Relaxed structures from a DFT study of an O vacancy near the interface of SiO2 on Si3N4

They can include metastable forms and reference structures, such as a clean host or a free molecule. Learned potentials proposed many of the starting structures, and made any amorphous part.

A periodic cell (H11N81O74Si97, charge +2), relaxed in r2SCAN:
263
Lattice="11.3 0 0 0 11.3 0 0.0291 0.0511 25.4063" pbc="T T T"
O 6.313 10.135 0.121
Si 6.888 8.617 0.221
N 1.816 6.468 0.325
Si 3.22 9.725 0.278
O 10.528 10.583 0.312
O 9.014 5.88 0.372
N 10.733 7.866 0.423
Si 9.659 2.248 0.66
O 5.003 5.935 0.798
N 4.2 8.363 0.8
N 1.689 9.262 0.866
Si 1.165 2.023 1.048
O 11.094 2.958 0.954
Si 6.128 4.802 1.061
N 3.788 11.139 1.079
N 8.315 3.079 1.251
Si 3.493 3.827 1.309
Si 5.522 10.911 1.254
Si 10.034 6.61 1.385
N 6.275 1.035 1.602
O 2.567 2.542 1.676
N 5.103 3.513 1.719
N 9.288 0.866 1.835
N 6.648 7.97 1.832
Si 1.56 6.137 1.943
Si 10.646 11.117 1.862
Si 7.789 1.581 2.042
N 11.234 5.521 1.996
N 0.687 0.891 2.221
N 2.745 4.968 2.332
N 7.123 5.271 2.422
Si 5.04 8.405 2.352
Si 1.325 9.191 2.559
Si 5.537 2.158 2.71
Si 8.051 3.876 2.747
N 5.209 10.051 2.779
Si 7.422 6.908 2.918
N 9.169 7.081 2.917
H 10.291 9.048 2.911
N 11.002 9.771 2.856
Si 3.767 11.028 2.872
N 1.513 7.546 3.066
N 7.104 2.538 3.392
Si 11.003 4.632 3.434
H 3.68 6.851 3.459
N 2.4 10.187 3.504
N 4.324 1.266 3.626
N 9.492 3.889 3.705
N 4.445 7.47 3.689
Si 0.722 1.711 3.821
N 0.894 3.444 3.751
Si 2.408 4.25 3.84
H 9.701 1.607 3.895
N 10.478 1.327 4.471
Si 9.706 6.749 4.549
N 6.876 7.26 4.604
N 2.453 5.676 4.732
N 11.197 6.008 4.652
Si 1.382 6.93 4.707
N 1.968 1.152 4.905
N 3.452 3.524 4.995
Si 3.544 1.859 5.097
Si 1.911 10.723 5.083
H 7.418 2.415 5.197
Si 5.263 7.155 5.158
N 8.555 5.541 5.273
Si 9.064 3.924 5.403
N 0.349 10.408 5.673
Si 10.303 0.313 5.773
N 9.283 7.812 5.857
N 8.065 2.675 5.955
Si 3.322 4.978 5.962
N 4.886 5.655 6.048
Si 7.835 6.852 5.99
N 1.879 7.714 6.203
N 3.102 10.156 6.228
H 10.94 4.906 6.283
N 8.94 10.705 6.302
H 5.582 10.64 6.447
N 10.248 4.224 6.596
N 5.091 8.242 6.556
N 4.212 1.529 6.674
Si 3.367 8.54 6.78
Si 9.32 9.11 6.918
Si 4.311 11.133 6.979
N 10.774 0.874 7.294
N 2.285 5.185 7.366
N 7.026 6.563 7.445
Si 0.394 10.651 7.373
Si 5.812 5.272 7.47
Si 7.473 2.488 7.554
N 6.076 3.549 7.652
Si 1.839 6.815 7.733
N 7.729 9.177 7.779
Si 8.013 10.918 7.792
N 6.819 0.875 7.935
Si 6.368 8.147 7.907
N 10.775 9.32 7.964
Si 4.68 2.551 8.079
N 1.653 0.22 8.161
Si 10.236 3.825 8.248
N 0.567 3.188 8.265
N 3.194 7.71 8.32
Si 0.545 1.501 8.418
N 8.929 2.741 8.511
Si 1.97 4.091 8.63
N 4.239 10.847 8.707
N 3.252 3.079 8.853
N 4.91 5.557 8.873
N 0.598 6.976 8.928
N 8.902 11.227 9.237
Si 5.681 0.384 9.26
Si 0.249 8.625 9.312
N 10.202 4.921 9.548
Si 4.315 7.035 9.473
N 5.636 8.169 9.495
Si 2.62 10.976 9.452
Si 9.421 1.529 9.644
H 5.255 4.986 9.638
N 5.103 1.879 9.699
N 1.715 9.547 9.869
N 11.119 1.327 9.985
H 9.349 4.912 10.091
N 1.697 4.842 10.152
Si 0.245 5.773 10.195
N 6.503 10.683 10.322
Si 3.572 2.307 10.408
N 2.433 1.002 10.675
Si 8.081 11.237 10.75
N 10.906 8.707 10.895
Si 5.895 9.174 10.884
N 3.847 6.513 11.046
H 8.787 7.083 11.021
N 8.495 1.64 11.052
Si 0.682 0.91 11.421
Si 2.917 5.03 11.357
Si 1.177 9.228 11.481
N 3.652 3.48 11.682
N 11.154 6.278 11.819
Si 9.951 7.567 11.775
O 7.089 8.791 11.944
N 4.484 9.2 11.924
Si 3.766 7.667 12.337
N 0.958 10.7 12.275
N 8.748 10.816 12.294
N 2.03 8.017 12.393
Si 9.152 1.24 12.581
N 10.889 1.712 12.653
O 2.182 5.392 12.769
Si 1.137 6.623 12.936
O 5.511 4.751 12.951
Si 7.471 9.974 13.048
N 6.111 11.096 13.053
Si 4.473 3.51 13.258
N 9.589 8.157 13.334
Si 4.626 10.276 13.341
O 3.259 11.139 13.529
O 5.412 2.264 13.624
H 10.206 8.92 13.599
O 8.065 1.683 13.731
N 4.625 7.076 13.765
Si 1.698 10.746 13.824
Si 5.963 5.962 13.934
O 7.413 6.751 13.892
Si 6.525 1.176 14
Si 0.284 2.005 14.23
O 3.391 3.617 14.497
O 0.817 6.876 14.508
Si 8.383 7.923 14.54
O 0.886 0.537 14.642
O 1.506 9.402 14.662
N 7.568 9.444 14.679
N 4.851 9.564 14.912
O 10.337 2.283 15.227
Si 2.065 3.125 15.346
O 6.136 5.154 15.334
Si 4.498 7.938 15.268
O 6.398 0.538 15.5
Si 1.507 8.009 15.473
Si 6.289 10.197 15.669
O 3.03 7.636 15.848
O 9.097 7.731 15.968
O 2.423 1.796 16.269
O 1.376 4.26 16.346
O 5.616 7.404 16.335
Si 6.288 5.961 16.733
Si 10.231 1.985 16.82
O 10.444 5.738 16.829
O 0.775 8.21 16.882
O 8.729 1.518 17.113
Si 9.267 6.757 17.25
O 0.063 0.934 17.269
O 7.782 6.087 17.345
O 6.15 9.939 17.265
Si 1.668 0.847 17.403
Si 0.152 4.613 17.402
O 1.951 10.528 17.486
O 10.523 3.324 17.651
O 5.419 5.126 17.763
Si 1.195 9.215 18.107
O 4.654 2.77 18.363
Si 7.955 1.774 18.507
O 7.254 3.237 18.532
Si 5.816 10.757 18.636
O 6.817 0.69 18.703
Si 5.776 3.884 18.724
O 9.651 7.475 18.664
O 11.076 9.676 18.739
O 4.356 0.136 18.756
O 2.233 1.533 18.761
O 0.635 5.086 18.86
Si 3.808 1.619 19.131
O 2.086 8.359 19.182
Si 9.96 8.816 19.543
O 9.037 1.489 19.67
O 8.545 9.555 19.764
O 6.016 9.828 19.954
O 5.738 4.575 20.181
O 3.851 6.539 20.207
Si 0.751 4.947 20.469
Si 2.513 7.438 20.466
O 3.934 2.086 20.674
O 1.845 3.781 20.716
O 1.323 6.41 20.925
Si 7.365 9.834 20.854
Si 4.846 5.581 21.079
O 10.592 8.72 21.052
Si 8.965 0.983 21.204
O 10.661 4.526 21.26
Si 3.142 3.22 21.503
O 7.668 11.317 21.486
O 10.241 0.057 21.572
O 2.888 8.435 21.705
O 8.958 2.397 22.006
O 3.988 4.527 21.976
O 5.811 6.497 21.982
O 7.277 8.703 22.017
Si 10.835 9.954 22.104
O 1.115 10.256 22.347
Si 10.043 3.534 22.424
O 2.667 2.438 22.815
Si 6.826 7.385 22.856
Si 2.189 9.199 22.929
O 11.277 2.657 22.982
O 8.117 6.489 23.284
O 10.128 9.468 23.481
Si 1.399 2.913 23.655
O 9.342 4.304 23.686
O 1.444 4.596 23.749
O 1.277 8.142 23.773
O 3.686 6.537 23.986
O 3.223 9.818 24.042
Si 8.35 5.349 24.419
N 6.129 7.768 24.389
Si 2.547 5.488 24.547
H 9.587 1.78 24.708
O 1.493 1.864 24.901
O 6.929 4.767 25.013
Si 4.711 7.156 25.109
Si 9.974 9.267 25.062
O 3.375 4.236 25.172
Si 1.086 7.982 25.358
O 8.464 8.884 25.378

A periodic cell (H11N81O74Si97, charge -1, net moment 1 μB), relaxed in r2SCAN:
263
Lattice="11.3 0 0 0 11.3 0 0.0291 0.0511 25.4063" pbc="T T T"
O 6.312 10.16 0.124
Si 6.875 8.637 0.225
O 9.023 5.894 0.344
N 1.801 6.487 0.33
Si 3.219 9.745 0.288
O 10.502 10.602 0.312
N 10.722 7.877 0.406
Si 9.633 2.268 0.683
O 5 5.941 0.78
N 4.194 8.381 0.799
O 11.086 2.965 0.929
N 1.678 9.283 0.856
Si 1.154 2.029 1.047
Si 6.132 4.818 1.075
N 3.785 11.162 1.066
N 8.308 3.116 1.288
Si 3.484 3.841 1.308
Si 5.518 10.932 1.267
Si 10.019 6.624 1.394
N 6.277 1.059 1.605
O 2.565 2.547 1.647
N 5.096 3.53 1.711
N 9.267 0.882 1.82
N 6.639 7.981 1.813
Si 10.625 11.139 1.876
N 11.215 5.519 1.99
Si 1.536 6.146 1.953
Si 7.782 1.614 2.075
N 0.68 0.896 2.208
N 2.723 4.972 2.321
N 7.119 5.301 2.421
Si 5.04 8.432 2.362
Si 1.314 9.206 2.56
Si 5.526 2.176 2.716
Si 8.045 3.911 2.804
N 10.989 9.779 2.839
N 5.214 10.073 2.782
Si 7.407 6.944 2.945
N 9.163 7.119 2.886
H 10.278 9.061 2.937
Si 3.763 11.037 2.868
N 1.488 7.556 3.059
N 7.081 2.565 3.412
Si 10.991 4.628 3.448
H 3.638 6.905 3.472
N 2.392 10.199 3.49
N 4.313 1.282 3.613
N 0.891 3.437 3.731
N 9.503 3.856 3.733
N 4.423 7.502 3.681
Si 0.717 1.705 3.83
Si 2.397 4.256 3.842
H 9.734 1.871 4.111
N 10.477 1.282 4.452
Si 9.673 6.731 4.532
N 11.177 6.008 4.631
N 6.846 7.395 4.572
N 2.439 5.687 4.715
Si 1.36 6.934 4.716
N 1.976 1.153 4.891
N 3.45 3.538 4.98
Si 3.541 1.875 5.097
N 8.455 5.561 5.113
Si 1.913 10.724 5.091
Si 5.263 7.223 5.158
H 7.439 2.44 5.258
Si 9.048 4.025 5.464
N 0.35 10.413 5.663
Si 10.303 0.317 5.8
N 9.283 7.794 5.84
Si 7.805 6.858 5.922
N 8.115 2.697 5.985
Si 3.327 5.005 5.953
N 4.893 5.674 6.012
N 1.867 7.718 6.196
N 3.115 10.151 6.203
H 5.609 10.699 6.326
N 8.945 10.688 6.306
H 10.863 5.004 6.403
N 5.091 8.289 6.553
N 4.224 1.541 6.654
N 10.185 4.297 6.664
Si 3.376 8.535 6.787
Si 9.32 9.088 6.909
Si 4.349 11.131 6.921
N 10.77 0.848 7.326
N 2.287 5.183 7.35
Si 5.826 5.276 7.429
N 7.026 6.57 7.396
Si 0.392 10.643 7.376
Si 7.53 2.477 7.592
N 6.118 3.552 7.636
Si 1.83 6.806 7.732
N 7.736 9.166 7.787
Si 8.05 10.906 7.819
N 6.847 0.859 7.919
Si 6.354 8.152 7.87
N 10.785 9.295 7.947
N 1.675 0.202 8.129
Si 4.719 2.564 8.058
N 0.62 3.143 8.239
Si 10.281 3.767 8.254
N 3.177 7.696 8.307
Si 0.558 1.479 8.448
N 8.976 2.676 8.57
Si 1.976 4.063 8.607
N 4.282 10.826 8.641
N 3.309 3.11 8.846
N 4.926 5.554 8.837
N 0.58 6.967 8.923
Si 5.704 0.371 9.223
Si 0.26 8.625 9.31
N 8.904 11.195 9.287
Si 4.299 7.019 9.435
Si 2.658 10.945 9.402
N 5.615 8.158 9.466
N 10.212 4.875 9.559
H 5.263 4.977 9.6
Si 9.495 1.472 9.737
N 5.159 1.879 9.664
N 1.72 9.549 9.871
N 11.181 1.277 10.025
N 1.701 4.849 10.12
H 9.438 4.708 10.187
Si 0.234 5.749 10.178
N 6.473 10.667 10.33
Si 3.634 2.304 10.377
N 2.575 0.95 10.604
Si 8.059 11.21 10.77
N 10.891 8.728 10.885
Si 5.83 9.158 10.851
N 3.832 6.491 11.012
H 8.773 7.107 10.976
N 8.517 1.589 11.129
Si 2.888 5.016 11.327
Si 0.927 1.067 11.42
Si 1.148 9.291 11.476
N 3.661 3.49 11.662
Si 9.941 7.577 11.734
N 11.125 6.275 11.798
N 4.401 9.172 11.888
O 6.959 8.717 11.961
Si 3.712 7.63 12.294
N 8.583 10.745 12.346
N 0.926 10.768 12.261
N 1.994 8.031 12.398
N 0.595 2.257 12.513
Si 8.941 1.151 12.749
O 2.171 5.416 12.746
Si 1.099 6.628 12.904
O 5.576 4.666 12.953
Si 7.308 9.913 13.049
N 5.963 11.029 13.07
Si 4.419 3.522 13.249
N 9.553 8.166 13.3
Si 4.494 10.209 13.32
H 10.099 8.999 13.505
O 5.164 2.163 13.642
O 3.189 11.12 13.564
N 4.612 7.005 13.723
O 7.772 1.673 13.793
Si 1.603 10.8 13.819
Si 5.969 5.917 13.902
O 7.42 6.708 13.889
Si 6.285 1.102 14.036
Si 0.545 2.164 14.152
O 0.737 6.879 14.479
Si 8.359 7.921 14.504
O 3.447 3.778 14.56
O 0.886 0.619 14.687
O 1.382 9.439 14.661
N 7.455 9.386 14.681
N 4.73 9.48 14.894
O 10.464 2.424 15.074
Si 4.424 7.851 15.217
O 6.153 5.131 15.325
Si 2.152 3.208 15.422
Si 1.432 8.024 15.418
O 6.187 0.454 15.538
Si 6.153 10.107 15.652
O 2.943 7.575 15.772
O 9.09 7.766 15.94
O 5.53 7.353 16.326
O 2.555 1.865 16.351
O 1.489 4.352 16.466
Si 10.296 2.082 16.648
Si 6.283 5.954 16.705
O 10.472 5.803 16.817
O 0.767 8.23 16.875
O 8.792 1.597 16.989
O 0.1 1.037 17.208
Si 9.267 6.795 17.214
O 7.78 6.119 17.319
O 6.052 9.845 17.261
Si 1.697 0.897 17.375
Si 0.18 4.676 17.396
O 1.949 10.565 17.475
O 10.532 3.391 17.561
O 5.453 5.108 17.762
Si 1.201 9.244 18.076
Si 8.012 1.753 18.394
O 4.664 2.779 18.39
O 6.899 0.626 18.535
O 7.27 3.197 18.525
O 9.639 7.508 18.643
Si 5.829 10.749 18.59
Si 5.808 3.875 18.725
O 11.087 9.703 18.734
O 4.395 0.166 18.778
O 2.228 1.513 18.797
O 0.576 5.139 18.887
Si 3.803 1.63 19.141
O 2.091 8.389 19.17
Si 9.971 8.836 19.527
O 9.066 1.451 19.586
O 8.558 9.575 19.759
O 6.033 9.859 19.94
O 5.771 4.593 20.176
O 3.861 6.562 20.185
Si 0.747 4.99 20.479
Si 2.526 7.471 20.453
O 3.926 2.106 20.685
O 1.842 3.819 20.704
Si 7.376 9.858 20.841
O 1.342 6.445 20.931
O 10.596 8.73 21.04
Si 8.99 0.996 21.135
Si 4.861 5.604 21.056
O 10.664 4.575 21.276
O 7.681 0.053 21.446
O 10.253 0.065 21.541
Si 3.133 3.251 21.497
O 2.902 8.46 21.698
O 8.983 2.422 21.915
O 3.996 4.553 21.95
O 5.813 6.534 21.957
O 7.278 8.732 22.009
Si 10.841 9.964 22.097
O 1.123 10.261 22.331
Si 10.038 3.557 22.411
O 2.654 2.479 22.811
Si 6.818 7.414 22.86
Si 2.195 9.209 22.935
O 11.271 2.685 22.973
O 8.103 6.503 23.27
O 10.137 9.494 23.474
Si 1.388 2.945 23.666
O 9.299 4.31 23.651
O 1.434 4.627 23.744
O 1.279 8.152 23.769
O 3.676 6.555 23.987
O 3.222 9.835 24.04
Si 8.335 5.365 24.416
N 6.111 7.797 24.376
Si 2.536 5.513 24.562
H 9.536 1.834 24.718
O 1.482 1.88 24.889
O 6.921 4.781 25.006
Si 4.703 7.179 25.118
Si 9.965 9.284 25.063
O 3.36 4.25 25.165
O 8.446 8.891 25.322
Si 1.078 8.003 25.363

A periodic cell (H11N81O74Si97, charge -2), relaxed in r2SCAN:
263
Lattice="11.3 0 0 0 11.3 0 0.0291 0.0511 25.4063" pbc="T T T"
O 6.321 10.151 0.125
Si 6.883 8.627 0.228
O 9.03 5.89 0.343
N 1.808 6.476 0.332
Si 3.227 9.735 0.289
O 10.51 10.593 0.311
N 10.73 7.867 0.407
Si 9.64 2.262 0.685
O 5.011 5.932 0.781
N 4.202 8.372 0.801
O 11.094 2.956 0.926
N 1.687 9.274 0.857
Si 1.161 2.02 1.046
Si 6.143 4.809 1.078
N 3.795 11.153 1.064
N 8.318 3.111 1.294
Si 3.493 3.832 1.308
Si 5.527 10.923 1.268
Si 10.027 6.616 1.398
N 6.287 1.052 1.603
O 2.574 2.536 1.64
N 5.105 3.521 1.709
N 9.273 0.873 1.817
N 6.647 7.971 1.815
Si 10.633 11.131 1.878
N 11.222 5.508 1.992
Si 1.543 6.136 1.956
Si 7.791 1.608 2.079
N 0.687 0.888 2.205
N 2.729 4.96 2.318
N 7.128 5.292 2.424
Si 5.049 8.422 2.367
Si 1.323 9.197 2.563
Si 5.534 2.167 2.717
Si 8.055 3.904 2.814
N 10.997 9.769 2.835
N 5.223 10.065 2.781
N 9.171 7.112 2.886
H 10.285 9.055 2.946
Si 3.771 11.03 2.869
Si 7.415 6.936 2.951
N 1.497 7.547 3.059
N 7.088 2.557 3.413
Si 10.999 4.62 3.455
H 3.645 6.9 3.48
N 2.4 10.192 3.488
N 4.321 1.274 3.607
N 0.9 3.427 3.728
N 9.512 3.848 3.74
N 4.435 7.493 3.684
Si 0.725 1.694 3.835
Si 2.405 4.247 3.844
H 9.747 1.875 4.134
N 10.485 1.266 4.451
Si 9.682 6.725 4.537
N 11.187 6 4.63
N 6.855 7.389 4.573
N 2.451 5.679 4.711
Si 1.371 6.926 4.721
N 1.989 1.143 4.885
N 3.461 3.53 4.976
Si 3.553 1.866 5.099
N 8.462 5.556 5.11
Si 1.924 10.715 5.096
Si 5.274 7.216 5.167
H 7.454 2.428 5.277
Si 9.057 4.022 5.479
N 0.362 10.403 5.66
Si 10.313 0.307 5.81
N 9.294 7.787 5.841
Si 7.816 6.854 5.926
N 8.135 2.688 5.994
Si 3.338 4.998 5.955
N 4.905 5.664 6.011
N 1.878 7.71 6.195
N 3.133 10.141 6.194
H 5.629 10.694 6.292
N 8.957 10.678 6.314
H 10.854 5.024 6.436
N 4.245 1.53 6.642
N 5.104 8.283 6.553
N 10.183 4.307 6.684
Si 3.389 8.527 6.792
Si 9.332 9.082 6.917
Si 4.377 11.119 6.91
N 10.787 0.839 7.327
N 2.294 5.173 7.343
Si 5.839 5.264 7.434
N 7.035 6.562 7.396
Si 0.404 10.634 7.379
Si 7.553 2.46 7.609
N 6.137 3.543 7.629
Si 1.84 6.795 7.735
N 7.752 9.154 7.791
N 6.865 0.845 7.913
Si 6.368 8.146 7.883
N 10.802 9.281 7.943
Si 8.078 10.899 7.852
N 1.687 0.191 8.126
Si 4.737 2.552 8.053
N 0.634 3.131 8.229
Si 10.293 3.749 8.27
N 3.19 7.681 8.303
Si 0.566 1.467 8.467
N 8.994 2.658 8.584
Si 1.988 4.05 8.606
N 4.306 10.809 8.62
N 3.326 3.102 8.832
N 4.937 5.545 8.837
N 0.586 6.955 8.917
Si 5.726 0.354 9.223
Si 0.276 8.616 9.314
N 8.922 11.184 9.309
Si 4.311 7.009 9.441
Si 2.681 10.928 9.39
N 5.621 8.151 9.467
N 5.177 1.867 9.644
N 10.226 4.861 9.569
H 5.254 4.956 9.6
Si 9.502 1.461 9.793
N 1.739 9.533 9.863
N 11.205 1.285 10.047
N 1.721 4.846 10.11
H 9.478 4.663 10.22
Si 0.249 5.738 10.181
N 6.485 10.651 10.325
Si 3.659 2.295 10.369
N 2.62 0.927 10.576
Si 8.073 11.22 10.819
N 10.912 8.719 10.885
Si 5.829 9.156 10.861
N 3.841 6.487 11.013
H 8.794 7.106 10.957
N 8.537 1.564 11.173
Si 2.904 5.002 11.327
Si 0.996 1.082 11.428
Si 1.166 9.292 11.477
N 3.707 3.494 11.634
Si 9.953 7.572 11.732
N 11.135 6.265 11.796
N 4.385 9.176 11.885
O 6.927 8.679 11.977
N 0.958 10.771 12.247
Si 3.717 7.628 12.297
N 8.594 10.687 12.343
N 1.999 8.023 12.4
N 0.935 2.315 12.505
O 2.185 5.412 12.74
Si 9.13 1.137 12.849
Si 1.108 6.618 12.903
O 5.577 4.654 12.967
Si 7.308 9.905 13.036
N 5.957 11.012 13.067
Si 4.421 3.499 13.248
N 9.57 8.147 13.303
Si 4.484 10.214 13.327
H 10.017 9.053 13.438
O 5.163 2.139 13.629
O 3.182 11.121 13.596
N 4.617 7 13.727
O 7.786 1.644 13.784
Si 1.587 10.819 13.823
Si 5.969 5.904 13.909
O 7.428 6.684 13.902
Si 6.316 1.097 14.013
Si 0.482 2.151 14.086
O 3.439 3.758 14.548
O 0.747 6.868 14.479
Si 8.363 7.911 14.498
O 0.817 0.613 14.678
O 1.375 9.444 14.66
N 7.454 9.367 14.675
N 4.728 9.475 14.899
O 10.504 2.549 15.143
Si 4.424 7.85 15.217
O 6.14 5.128 15.341
Si 2.111 3.178 15.374
Si 1.431 8.027 15.407
O 6.187 0.447 15.527
Si 6.161 10.106 15.634
O 2.941 7.579 15.773
O 9.093 7.746 15.938
O 2.547 1.841 16.33
O 5.517 7.351 16.342
O 1.486 4.321 16.478
Si 10.315 2.109 16.673
Si 6.275 5.956 16.712
O 10.459 5.769 16.827
O 0.764 8.22 16.871
O 8.806 1.613 17.001
O 0.093 1.025 17.22
Si 9.265 6.776 17.21
O 7.772 6.117 17.332
O 6.069 9.843 17.253
Si 1.692 0.89 17.355
Si 0.188 4.657 17.406
O 1.949 10.555 17.476
O 10.553 3.373 17.661
O 5.454 5.115 17.783
Si 1.201 9.235 18.066
Si 8.021 1.754 18.395
O 4.671 2.775 18.389
O 6.907 0.628 18.545
O 7.276 3.197 18.543
O 9.638 7.495 18.642
Si 5.839 10.747 18.573
Si 5.811 3.871 18.727
O 11.09 9.691 18.738
O 4.403 0.16 18.771
O 2.231 1.504 18.784
O 0.596 5.173 18.888
Si 3.803 1.622 19.123
O 2.087 8.379 19.172
Si 9.974 8.823 19.52
O 9.066 1.446 19.598
O 8.564 9.569 19.763
O 6.037 9.856 19.931
O 5.771 4.578 20.188
O 3.863 6.556 20.189
Si 0.749 4.992 20.473
Si 2.525 7.465 20.451
O 3.919 2.097 20.674
O 1.834 3.81 20.705
Si 7.375 9.851 20.834
O 1.35 6.438 20.953
O 10.595 8.719 21.04
Si 8.99 0.986 21.14
Si 4.859 5.592 21.058
O 10.664 4.571 21.275
Si 3.129 3.24 21.486
O 7.682 11.341 21.455
O 10.253 0.056 21.552
O 2.908 8.456 21.697
O 8.985 2.411 21.927
O 3.987 4.544 21.949
O 5.81 6.52 21.966
O 7.273 8.722 22.004
Si 10.841 9.951 22.095
O 1.123 10.251 22.335
Si 10.041 3.551 22.407
O 2.655 2.469 22.805
Si 6.819 7.406 22.857
Si 2.199 9.199 22.934
O 11.274 2.68 22.973
O 8.106 6.497 23.269
O 10.142 9.478 23.475
Si 1.393 2.936 23.663
O 9.308 4.307 23.651
O 1.44 4.617 23.75
O 1.287 8.141 23.771
O 3.683 6.548 23.99
O 3.227 9.826 24.04
Si 8.342 5.36 24.416
N 6.118 7.789 24.377
Si 2.544 5.504 24.564
H 9.539 1.832 24.719
O 1.487 1.871 24.886
O 6.93 4.772 25.008
Si 4.711 7.171 25.121
Si 9.974 9.274 25.065
O 3.372 4.242 25.164
O 8.454 8.883 25.326
Si 1.087 7.994 25.365
